Relaxed structures: PtAl with Ni on 1 of 12 Pt sites

The cell and atoms relaxed within their starting symmetry. The learned potential PET-MAD chose the sites of any additives.

The crystal (Al12NiPt11), relaxed in r2SCAN:
{"group": "P3", "cell": {"a": 6.871, "c": 8.414}, "sites": [["Al", "1a", 0, 0, 0.8454], ["Al", "1b", "1/3", "2/3", 0.5162], ["Al", "1c", "2/3", "1/3", 0.176], ["Al", "3d", 0.1069, 0.3985, 0.0488], ["Al", "3d", 0.2704, 0.0413, 0.386], ["Al", "3d", 0.4349, 0.0585, 0.7185], ["Ni", "1b", "1/3", "2/3", 0.8177], ["Pt", "1a", 0, 0, 0.1543], ["Pt", "1c", "2/3", "1/3", 0.4878], ["Pt", "3d", 0.0427, 0.7694, 0.6185], ["Pt", "3d", 0.0645, 0.6274, 0.2826], ["Pt", "3d", 0.3983, 0.3031, 0.9464]]}
